Relaxed surfaces of Si2Cu3LiZnS7 (Cc)

Miller indices refer to the conventional cell with roughly a = 6.4 Å, b = 26.5 Å, c = 6.4 Å, beta = 107.1°. A slab's termination, or an adsorbate's site, needn't be the most stable one. Unless it was free, the lattice is the bulk crystal's, which may come from another functional.

A (010) slab (6 Cu, 2 Li, 14 S, 4 Si and 2 Zn atoms), relaxed in r2SCAN:
28
Lattice="6.3201 0 0 -1.8759 6.0825 0 0 0 25.6178" pbc="T T F"
S 3.467 2.225 6.946
S -1.034 5.155 7.209
Li 1.213 5.995 7.436
Si 4.949 3.238 7.956
S 0.29 2.382 8.939
Cu 2.69 3.041 8.94
Zn 0.073 0.104 9.176
S 2.383 5.298 9.339
Cu 5.352 3.035 10.798
S 3.239 2.11 10.962
S -0.69 5.354 11.015
Si 1.355 6.052 11.09
Cu 6.313 0.008 12.841
S 0.073 2.284 12.781
Cu 2.215 3.049 12.777
S 2.295 5.325 12.837
Si -0.868 3.011 14.528
S 3.408 2.313 14.602
S -0.859 5.151 14.655
Cu 1.254 6.076 14.82
S 0.161 2.257 16.279
Zn 2.295 3.145 16.442
Cu 0.468 0 16.678
S 2.512 5.423 16.679
Si 2.727 0.197 17.662
Li 5.311 2.953 18.181
S 3.064 2.114 18.408
S -0.631 5.266 18.672
